Relaxed point defects in Mg3Sn3Al2Ga8P16 (Pmn21)

Each is one defect in a periodic cell, named by the atoms that it adds and removes. Nearby atoms may have rearranged, and its site needn't be the most stable one. Unless it was free, the lattice is the bulk crystal's, which may come from another functional.

Mg in place of one P atom (Al8Ga32Mg13P63Sn12, charge -1), loosely relaxed in r2SCAN:
128
Lattice="-7.889 0 6.493 -7.889 0 -6.493 0 -27.4649 0" pbc="T T T"
Mg -7.154 -24.225 -4.909
P -9.935 -4.595 -4.163
P -5.93 -4.567 -4.163
P -9.486 -25.057 -4.138
P -9.936 -18.055 -4.099
P -5.902 -18.077 -4.091
P -7.9 -14.809 -4.073
P -9.871 -11.531 -4.085
P -5.94 -11.536 -4.085
P -7.906 -8.197 -3.983
P -7.997 -1.31 -3.969
P -7.757 -21.71 -3.891
Mg -4.577 -25.947 -3.634
Ga -7.906 -12.608 -3.252
Ga -3.958 -12.612 -3.25
Sn -7.927 -5.76 -3.266
Mg -3.973 -5.809 -3.271
Al -9.936 -2.408 -3.285
Al -5.988 -2.361 -3.328
Ga -9.741 -22.865 -3.185
Mg -11.83 -19.407 -3.199
Mg -3.958 -19.357 -3.195
Sn -7.926 -19.27 -3.243
Ga -9.864 -15.882 -3.24
Ga -5.943 -15.896 -3.237
Ga -9.89 -9.317 -3.246
Ga -5.924 -9.324 -3.246
Sn -7.438 -26.463 -3.062
Ga -5.744 -23.016 -3.103
P -11.553 -26.401 -0.958
P -13.867 -9.365 -0.875
P -9.854 -9.364 -0.875
P -5.966 -9.368 -0.876
P -1.963 -9.363 -0.874
P -9.86 -2.492 -0.922
P -13.842 -2.406 -0.913
P -5.957 -2.423 -0.949
P -1.98 -2.399 -0.919
P -3.925 -26.213 -0.84
P -13.762 -23.069 -0.77
P -9.817 -22.945 -0.825
P -5.85 -22.897 -0.757
P -1.894 -22.911 -0.826
P -13.803 -15.919 -0.83
P -9.881 -15.929 -0.828
P -5.919 -15.931 -0.824
P -1.988 -15.911 -0.832
P -11.849 -12.636 -0.831
P -7.903 -12.62 -0.834
P -3.96 -12.639 -0.831
P -11.867 -5.768 -0.756
P -3.98 -5.75 -0.758
P -7.905 -5.691 -0.751
P -11.843 -19.294 -0.687
P -7.897 -19.25 -0.715
P -3.94 -19.268 -0.684
P -7.823 -26.204 -0.576
Al -13.427 -25.375 -0.072
Sn -3.982 -1.173 -0.087
Al -1.92 -25.15 -0.04
Al -9.802 -25.14 0.044
Mg -7.851 -21.665 0.035
Mg -15.712 -21.596 0.022
Ga -9.857 -18.153 0.023
Ga -5.938 -18.151 0.03
Ga -13.805 -18.127 0.035
Ga -1.983 -18.115 0.033
Ga -7.9 -14.853 0
Ga -11.84 -14.844 -0.002
Ga -3.957 -14.845 -0.001
Ga -0.008 -14.845 0.001
Ga -13.808 -11.552 -0.003
Ga -9.889 -11.554 -0.004
Ga -5.918 -11.553 -0.003
Ga -2.001 -11.553 -0.003
Sn -11.864 -8.169 -0.001
Sn -3.967 -8.158 -0.002
Mg -7.907 -8.079 -0.002
Mg -0.025 -8.058 -0.006
Ga -13.828 -4.591 -0.028
Ga -9.898 -4.636 -0.011
Ga -5.937 -4.583 -0.019
Ga -2.023 -4.582 -0.029
Sn -11.81 -1.257 -0.028
Mg -7.921 -1.177 -0.01
Mg -0.019 -1.108 0.014
Al -5.842 -25.105 0.076
Sn -11.81 -21.736 0.091
Sn -3.882 -21.693 0.095
P -9.935 -4.497 2.346
P -5.953 -4.515 2.346
P -5.885 -25.058 2.433
P -10.045 -25.031 2.391
P -9.899 -18.088 2.396
P -5.886 -18.107 2.403
P -11.844 -14.837 2.417
P -7.895 -14.82 2.419
P -3.963 -14.825 2.418
P -9.866 -11.537 2.409
P -5.948 -11.527 2.408
P -3.996 -1.29 2.435
P -11.85 -8.225 2.513
P -7.918 -8.174 2.513
P -3.971 -8.227 2.512
P -7.961 -1.202 2.507
P -11.938 -1.134 2.479
P -3.856 -21.821 2.603
P -11.756 -21.734 2.603
P -7.831 -21.717 2.563
Mg -3.759 -26.311 3.038
Sn -7.981 -26.245 3.231
Ga -9.853 -15.9 3.25
Ga -7.902 -12.615 3.241
Ga -3.966 -12.601 3.243
Ga -9.887 -9.322 3.248
Ga -5.936 -9.314 3.247
Mg -4.01 -5.817 3.224
Sn -7.945 -5.726 3.226
Al -9.955 -2.274 3.213
Al -5.989 -2.312 3.213
Ga -9.808 -22.855 3.284
Ga -5.877 -22.876 3.335
Sn -7.899 -19.299 3.278
Ga -5.938 -15.91 3.251
P -7.757 -26.152 5.736
P -7.903 -12.617 5.658
P -7.927 -5.662 5.735
P -7.891 -19.206 5.795

Mg in place of one P atom (Al8Ga32Mg13P63Sn12, charge +2, atomic moments summing to 0.5 μB), relaxed in r2SCAN:
128
Lattice="-7.889 0 6.493 -7.889 0 -6.493 0 -27.4649 0" pbc="T T T"
Mg -7.9 -8.102 -6.476
Mg -7.882 -1.192 -6.401
Mg -7.307 -24.113 -5.312
P -9.484 -25.048 -4.117
P -9.897 -18.09 -4.115
P -5.857 -18.077 -4.112
P -7.887 -14.823 -4.081
P -9.858 -11.55 -4.084
P -5.929 -11.553 -4.085
P -9.881 -4.566 -4.119
P -5.918 -4.594 -4.126
P -7.852 -21.714 -3.95
P -7.899 -8.222 -3.967
P -7.925 -1.24 -3.893
Mg -11.511 -26.411 -3.356
Al -5.967 -2.421 -3.263
Mg -4.201 -26.292 -3.215
Ga -9.808 -22.872 -3.189
Ga -5.872 -22.895 -3.154
Mg -11.818 -19.385 -3.219
Mg -3.936 -19.356 -3.205
Sn -7.869 -19.216 -3.237
Ga -9.846 -15.881 -3.247
Ga -5.923 -15.874 -3.246
Ga -7.892 -12.614 -3.249
Ga -3.947 -12.607 -3.247
Ga -9.884 -9.344 -3.232
Ga -5.911 -9.347 -3.235
Mg -3.961 -5.852 -3.231
Sn -7.907 -5.809 -3.232
Al -9.884 -2.404 -3.215
Sn -7.375 -26.345 -3.116
Al -13.587 -25.2 -1.278
P -13.85 -9.38 -0.869
P -9.836 -9.376 -0.867
P -5.959 -9.375 -0.869
P -1.949 -9.377 -0.868
P -13.854 -2.454 -0.869
P -9.863 -2.475 -0.858
P -5.949 -2.464 -0.893
P -1.943 -2.437 -0.873
P -11.647 -26.353 -0.807
P -5.861 -22.987 -0.776
P -13.8 -22.909 -0.761
P -9.824 -22.933 -0.835
P -1.894 -22.939 -0.806
P -13.784 -15.9 -0.841
P -9.867 -15.918 -0.843
P -5.902 -15.919 -0.84
P -1.985 -15.898 -0.843
P -11.832 -12.634 -0.834
P -7.891 -12.624 -0.835
P -3.95 -12.635 -0.833
P -3.931 -26.304 -0.651
P -11.826 -19.265 -0.707
P -3.926 -19.267 -0.699
P -7.876 -19.249 -0.727
P -11.847 -5.79 -0.734
P -3.957 -5.776 -0.719
P -7.907 -5.696 -0.72
P -7.808 -26.182 -0.582
Al -1.975 -25.155 -0.004
Al -9.818 -25.106 0.039
Mg -7.843 -21.648 -0.005
Ga -13.787 -18.081 0.022
Ga -9.834 -18.115 0.005
Ga -5.923 -18.117 0.008
Ga -1.966 -18.08 0.016
Ga -11.826 -14.827 -0.006
Ga -7.886 -14.843 -0.003
Ga -3.946 -14.827 -0.005
Ga -13.795 -11.565 0.001
Ga -9.875 -11.562 0.002
Ga -5.908 -11.561 0.001
Ga -1.991 -11.563 0.003
Sn -11.845 -8.206 0.019
Sn -3.954 -8.199 0.022
Mg -7.898 -8.1 0.017
Ga -13.803 -4.662 0.012
Ga -9.899 -4.662 0.029
Ga -5.92 -4.649 0.016
Ga -1.996 -4.641 0.016
Sn -11.854 -1.298 0.005
Sn -3.958 -1.313 0.006
Mg -7.902 -1.195 -0.003
Sn -11.762 -21.656 0.076
Sn -3.899 -21.673 0.051
Al -5.831 -25.155 0.171
P -10.034 -25.025 2.409
P -9.902 -18.083 2.37
P -5.859 -18.097 2.375
P -11.829 -14.836 2.407
P -7.883 -14.827 2.412
P -3.943 -14.841 2.408
P -9.853 -11.553 2.409
P -5.929 -11.548 2.408
P -9.904 -4.557 2.384
P -5.94 -4.553 2.376
P -7.91 -21.665 2.53
P -11.841 -8.247 2.527
P -7.901 -8.214 2.526
P -3.953 -8.236 2.53
P -7.937 -1.268 2.526
P -3.972 -1.326 2.511
P -11.894 -1.25 2.523
P -5.905 -25.071 2.648
P -11.806 -21.79 2.59
P -3.909 -21.824 2.568
Sn -8.06 -26.35 3.22
Sn -7.887 -19.216 3.248
Ga -9.848 -15.879 3.243
Ga -5.922 -15.889 3.244
Ga -7.889 -12.617 3.243
Ga -3.947 -12.609 3.246
Mg -3.967 -5.829 3.243
Ga -9.821 -22.847 3.313
Ga -5.975 -22.74 3.287
Ga -9.882 -9.347 3.26
Ga -5.911 -9.34 3.259
Sn -7.917 -5.797 3.261
Al -9.918 -2.378 3.261
Al -5.957 -2.385 3.268
P -7.892 -12.62 5.657
P -7.798 -26.191 5.784
P -7.875 -19.131 5.751
P -7.906 -5.696 5.768
Mg -7.914 -21.453 6.465
Ga -7.887 -14.834 6.49

Sn in place of one Mg atom (Al8Ga32Mg11P64Sn13, charge +2), loosely relaxed in r2SCAN:
128
Lattice="-7.889 0 6.493 -7.889 0 -6.493 0 -27.4649 0" pbc="T T T"
Sn -7.889 -8.098 -6.488
Mg -7.89 -1.121 -6.491
P -9.88 -25.032 -4.139
P -5.899 -25.032 -4.139
P -9.894 -18.099 -4.117
P -5.885 -18.099 -4.117
P -7.889 -14.833 -4.079
P -9.852 -11.568 -4.08
P -5.926 -11.567 -4.081
P -9.882 -4.528 -4.11
P -5.898 -4.528 -4.11
P -7.889 -21.702 -3.981
P -7.891 -8.203 -3.953
P -7.89 -1.184 -3.97
Ga -9.934 -9.381 -3.257
Ga -5.846 -9.379 -3.258
Sn -7.889 -26.217 -3.248
Ga -9.851 -22.846 -3.243
Ga -5.927 -22.846 -3.243
Mg -11.834 -19.388 -3.239
Mg -3.944 -19.388 -3.239
Sn -7.889 -19.292 -3.233
Ga -9.848 -15.922 -3.247
Ga -5.93 -15.922 -3.247
Ga -7.889 -12.651 -3.24
Mg -3.937 -5.786 -3.24
Sn -7.89 -5.706 -3.236
Al -9.842 -2.314 -3.244
Al -5.938 -2.314 -3.244
P -13.81 -22.921 -0.886
P -9.859 -22.924 -0.885
P -5.919 -22.924 -0.885
P -1.968 -22.921 -0.886
P -13.808 -9.383 -0.865
P -9.842 -9.38 -0.891
P -5.938 -9.38 -0.892
P -1.972 -9.384 -0.865
P -13.835 -2.44 -0.886
P -9.849 -2.418 -0.882
P -5.93 -2.417 -0.882
P -1.945 -2.44 -0.886
P -13.799 -15.929 -0.84
P -9.87 -15.919 -0.841
P -5.908 -15.919 -0.84
P -1.979 -15.929 -0.841
P -11.837 -12.641 -0.834
P -7.889 -12.63 -0.832
P -3.942 -12.641 -0.834
P -11.839 -26.267 -0.731
P -3.939 -26.267 -0.731
P -7.889 -26.174 -0.739
P -11.832 -19.259 -0.728
P -3.946 -19.259 -0.728
P -7.889 -19.239 -0.722
P -11.827 -5.745 -0.73
P -7.89 -5.693 -0.731
P -3.953 -5.745 -0.729
Al -13.797 -25.105 -0.007
Al -9.874 -25.108 -0.006
Al -5.904 -25.108 -0.006
Al -1.981 -25.105 -0.007
Sn -11.834 -21.689 0.002
Mg -7.889 -21.663 -0.009
Sn -3.944 -21.688 0.002
Ga -13.817 -18.149 0.009
Ga -9.85 -18.142 0.008
Ga -5.927 -18.142 0.009
Ga -1.961 -18.149 0.009
Ga -11.838 -14.869 -0.002
Ga -7.889 -14.873 0.002
Ga -3.939 -14.87 -0.002
Ga -0.001 -14.887 0
Ga -13.809 -11.632 0.023
Ga -9.873 -11.581 -0.006
Ga -5.906 -11.581 -0.006
Ga -1.97 -11.633 0.023
Sn -11.787 -8.127 0.027
Mg -7.89 -8.096 -0.014
Sn -3.994 -8.128 0.026
Ga -13.751 -4.588 0.039
Ga -9.86 -4.581 0.002
Ga -5.92 -4.581 0.002
Ga -2.028 -4.588 0.038
Sn -11.842 -1.2 0.004
Sn -3.938 -1.2 0.004
Mg -7.89 -1.117 0
P -9.879 -25.031 2.355
P -5.9 -25.031 2.354
P -9.892 -18.099 2.375
P -5.885 -18.098 2.376
P -11.832 -14.854 2.413
P -3.946 -14.854 2.412
P -7.888 -14.83 2.415
P -9.855 -11.553 2.408
P -5.925 -11.553 2.409
P -9.871 -4.533 2.367
P -5.91 -4.533 2.367
P -11.834 -21.784 2.511
P -3.945 -21.784 2.511
P -7.889 -21.703 2.508
P -11.816 -8.208 2.533
P -7.889 -8.208 2.513
P -3.963 -8.208 2.533
P -11.833 -1.29 2.517
P -3.948 -1.29 2.516
P -7.89 -1.186 2.523
Mg -11.832 -26.304 3.238
Mg -3.946 -26.304 3.238
Sn -7.889 -26.22 3.244
Ga -9.85 -22.845 3.249
Ga -5.928 -22.845 3.249
Ga -9.845 -15.923 3.245
Ga -5.932 -15.923 3.246
Ga -11.827 -12.65 3.243
Ga -7.89 -12.641 3.234
Ga -3.952 -12.65 3.243
Ga -9.853 -9.347 3.204
Ga -5.926 -9.347 3.205
Sn -7.891 -5.775 3.188
Al -9.837 -2.327 3.241
Al -5.943 -2.327 3.242
Sn -7.889 -19.295 3.259
Mg -3.954 -5.786 3.252
P -7.889 -12.639 5.652
P -7.889 -26.178 5.754
P -7.889 -19.244 5.77
P -7.89 -5.682 5.754
Mg -7.889 -21.663 6.488

Sn in place of one Mg atom (Al8Ga32Mg11P64Sn13, charge +1, atomic moments summing to 0.5 μB), relaxed in r2SCAN:
128
Lattice="-7.889 0 6.493 -7.889 0 -6.493 0 -27.4649 0" pbc="T T T"
P -9.877 -25.029 -4.139
P -5.902 -25.029 -4.139
P -9.893 -18.104 -4.115
P -5.886 -18.103 -4.115
P -7.889 -14.839 -4.078
P -9.856 -11.572 -4.074
P -5.923 -11.572 -4.074
P -9.882 -4.525 -4.117
P -5.898 -4.525 -4.117
P -7.89 -21.704 -3.983
P -7.89 -1.185 -3.978
P -7.89 -8.234 -3.937
Sn -7.889 -26.228 -3.251
Sn -7.89 -5.741 -3.258
Al -9.846 -2.318 -3.251
Al -5.934 -2.318 -3.25
Ga -9.85 -22.849 -3.243
Ga -5.929 -22.849 -3.243
Mg -11.834 -19.389 -3.237
Mg -3.944 -19.389 -3.237
Sn -7.889 -19.296 -3.232
Ga -9.848 -15.923 -3.247
Ga -5.93 -15.923 -3.247
Ga -7.889 -12.648 -3.24
Ga -9.915 -9.374 -3.245
Ga -5.864 -9.374 -3.245
P -13.812 -22.919 -0.884
P -9.855 -22.914 -0.884
P -5.924 -22.914 -0.884
P -1.967 -22.918 -0.884
P -13.774 -9.446 -0.867
P -9.831 -9.383 -0.875
P -5.948 -9.383 -0.876
P -2.004 -9.446 -0.866
P -13.812 -2.405 -0.891
P -9.842 -2.416 -0.891
P -5.938 -2.416 -0.891
P -1.967 -2.405 -0.891
P -13.799 -15.937 -0.839
P -9.864 -15.936 -0.84
P -5.914 -15.935 -0.84
P -1.98 -15.938 -0.84
P -11.826 -12.673 -0.83
P -3.953 -12.672 -0.83
P -7.889 -12.635 -0.83
P -11.83 -26.244 -0.732
P -7.89 -26.17 -0.739
P -3.949 -26.243 -0.732
P -11.833 -19.262 -0.726
P -3.945 -19.262 -0.726
P -7.889 -19.248 -0.721
P -11.835 -5.754 -0.734
P -3.944 -5.754 -0.734
P -7.89 -5.691 -0.743
Al -13.794 -25.105 -0.007
Al -9.871 -25.1 -0.007
Al -5.908 -25.099 -0.008
Al -1.984 -25.105 -0.008
Sn -11.834 -21.689 0.003
Mg -7.889 -21.661 -0.003
Sn -3.944 -21.689 0.002
Ga -13.818 -18.149 0.011
Ga -9.848 -18.148 0.01
Ga -5.931 -18.148 0.01
Ga -1.96 -18.149 0.011
Ga -11.83 -14.885 -0.001
Ga -7.889 -14.871 0.001
Ga -3.948 -14.884 -0.001
Ga -0.001 -14.886 0
Ga -13.791 -11.648 0.026
Ga -9.875 -11.583 -0.002
Ga -5.904 -11.582 -0.001
Ga -1.987 -11.648 0.026
Sn -11.802 -8.155 0.024
Sn -3.977 -8.155 0.024
Mg -7.889 -8.089 0.021
Ga -9.865 -4.589 -0.008
Ga -5.914 -4.59 -0.008
Ga -13.742 -4.549 0.027
Ga -2.037 -4.548 0.027
Sn -11.824 -1.183 -0.004
Sn -3.955 -1.183 -0.004
Mg -7.89 -1.124 -0.003
P -9.876 -25.029 2.354
P -5.903 -25.029 2.354
P -9.892 -18.104 2.378
P -5.887 -18.103 2.378
P -11.832 -14.862 2.414
P -3.946 -14.861 2.414
P -7.889 -14.833 2.417
P -9.856 -11.558 2.412
P -5.923 -11.558 2.412
P -9.879 -4.52 2.353
P -5.901 -4.52 2.352
P -11.834 -21.785 2.513
P -3.945 -21.784 2.513
P -7.889 -21.706 2.512
P -11.825 -8.218 2.533
P -3.954 -8.217 2.533
P -11.834 -1.272 2.512
P -3.946 -1.271 2.512
P -7.89 -1.187 2.52
P -7.89 -8.197 2.557
Mg -11.834 -26.301 3.239
Mg -3.945 -26.301 3.239
Sn -7.889 -26.23 3.244
Ga -9.846 -15.923 3.246
Ga -5.932 -15.923 3.246
Ga -11.828 -12.651 3.248
Ga -3.951 -12.65 3.248
Ga -7.89 -12.637 3.24
Ga -9.866 -9.351 3.23
Ga -5.913 -9.351 3.229
Mg -11.824 -5.792 3.245
Mg -3.955 -5.792 3.245
Sn -7.89 -5.727 3.206
Al -9.847 -2.326 3.238
Al -5.933 -2.326 3.238
Ga -9.85 -22.849 3.25
Ga -5.927 -22.85 3.251
Sn -7.889 -19.297 3.26
P -7.889 -12.648 5.66
P -7.89 -5.496 5.719
P -7.889 -26.174 5.755
P -7.889 -19.247 5.772
Sn -7.889 -8.055 6.443
Mg -7.889 -21.662 6.488
Mg -7.89 -1.13 6.487

Sn in place of one Ga atom (Al8Ga31Mg12P64Sn13, charge -1), relaxed in r2SCAN:
128
Lattice="-7.889 0 6.493 -7.889 0 -6.493 0 -27.4649 0" pbc="T T T"
Mg -7.89 -8.085 -6.482
P -9.877 -25.035 -4.137
P -5.901 -25.035 -4.137
P -9.895 -18.086 -4.123
P -5.883 -18.087 -4.123
P -9.856 -11.535 -4.077
P -5.922 -11.535 -4.076
P -9.869 -4.538 -4.125
P -5.909 -4.538 -4.125
P -7.889 -21.701 -3.992
P -7.889 -8.203 -3.973
P -7.889 -1.206 -3.972
P -7.889 -14.799 -3.941
Sn -7.889 -26.251 -3.249
Ga -9.849 -22.853 -3.245
Ga -5.93 -22.853 -3.244
Mg -11.831 -19.381 -3.247
Mg -3.947 -19.381 -3.246
Sn -7.889 -19.286 -3.246
Ga -9.864 -15.903 -3.234
Ga -5.914 -15.903 -3.234
Ga -7.89 -12.576 -3.208
Ga -9.875 -9.321 -3.233
Ga -5.902 -9.321 -3.233
Mg -11.834 -5.799 -3.242
Sn -7.889 -5.774 -3.245
Mg -3.944 -5.798 -3.242
Al -9.845 -2.349 -3.25
Al -5.933 -2.349 -3.249
P -13.821 -22.928 -0.883
P -9.835 -22.944 -0.888
P -5.943 -22.944 -0.888
P -1.958 -22.928 -0.883
P -13.566 -16.022 -0.921
P -2.214 -16.023 -0.921
P -13.838 -9.359 -0.866
P -9.814 -9.363 -0.868
P -5.963 -9.365 -0.869
P -1.941 -9.36 -0.866
P -13.825 -2.427 -0.886
P -9.842 -2.422 -0.888
P -5.936 -2.422 -0.888
P -1.952 -2.427 -0.887
P -9.845 -15.929 -0.837
P -5.934 -15.929 -0.837
P -11.829 -12.641 -0.835
P -7.89 -12.599 -0.808
P -3.949 -12.64 -0.835
P -11.835 -26.26 -0.726
P -3.943 -26.26 -0.726
P -7.889 -26.202 -0.729
P -11.818 -19.269 -0.742
P -3.96 -19.27 -0.742
P -7.889 -19.249 -0.733
P -11.829 -5.743 -0.725
P -7.889 -5.673 -0.73
P -3.949 -5.742 -0.725
Al -13.798 -25.113 -0.007
Al -9.868 -25.122 -0.007
Al -5.91 -25.123 -0.007
Al -1.98 -25.113 -0.007
Sn -11.819 -21.704 -0.009
Mg -7.889 -21.661 -0.008
Sn -3.959 -21.704 -0.009
Ga -13.781 -18.171 0.003
Ga -1.998 -18.171 0.004
Ga -9.85 -18.139 -0.004
Ga -5.928 -18.139 -0.004
Ga -7.889 -14.851 -0.008
Ga -11.758 -14.849 -0.014
Ga -4.02 -14.848 -0.014
Ga -5.904 -11.551 -0.004
Ga -13.769 -11.535 0.011
Ga -9.875 -11.55 -0.004
Ga -2.008 -11.535 0.01
Sn -11.825 -8.166 0.006
Sn -3.953 -8.164 0.006
Mg -7.888 -8.074 0.015
Ga -13.794 -4.607 0.007
Ga -9.871 -4.599 0.007
Ga -5.907 -4.6 0.007
Ga -1.984 -4.607 0.007
Sn -11.834 -1.211 -0.004
Mg -7.889 -1.152 0.002
Sn -3.943 -1.211 -0.004
P -9.878 -25.035 2.355
P -5.899 -25.035 2.355
P -9.899 -18.108 2.356
P -5.88 -18.108 2.355
P -11.847 -14.833 2.386
P -7.889 -14.825 2.448
P -3.931 -14.832 2.386
P -9.866 -11.533 2.401
P -5.912 -11.533 2.401
P -9.867 -4.537 2.368
P -5.911 -4.538 2.369
P -11.834 -21.788 2.516
P -3.945 -21.788 2.516
P -7.889 -21.704 2.511
P -11.832 -8.208 2.533
P -7.889 -8.207 2.524
P -3.945 -8.209 2.533
P -11.834 -1.282 2.515
P -3.944 -1.283 2.515
P -7.889 -1.204 2.524
Mg -11.834 -26.315 3.241
Mg -3.944 -26.315 3.241
Sn -7.889 -26.248 3.244
Sn -7.889 -19.284 3.241
Ga -9.89 -15.914 3.192
Ga -5.888 -15.914 3.192
Ga -11.832 -12.616 3.24
Ga -7.889 -12.59 3.212
Ga -3.946 -12.616 3.24
Sn -7.889 -5.777 3.249
Al -9.845 -2.349 3.245
Al -5.932 -2.349 3.245
Ga -9.85 -22.853 3.253
Ga -5.927 -22.853 3.253
Ga -9.877 -9.328 3.26
Ga -5.901 -9.328 3.261
P -7.888 -12.463 5.613
P -7.889 -26.192 5.763
P -7.89 -19.219 5.761
P -7.889 -5.681 5.764
Sn -7.89 -14.921 6.418
Mg -7.889 -21.644 6.475
Mg -7.889 -1.148 6.491
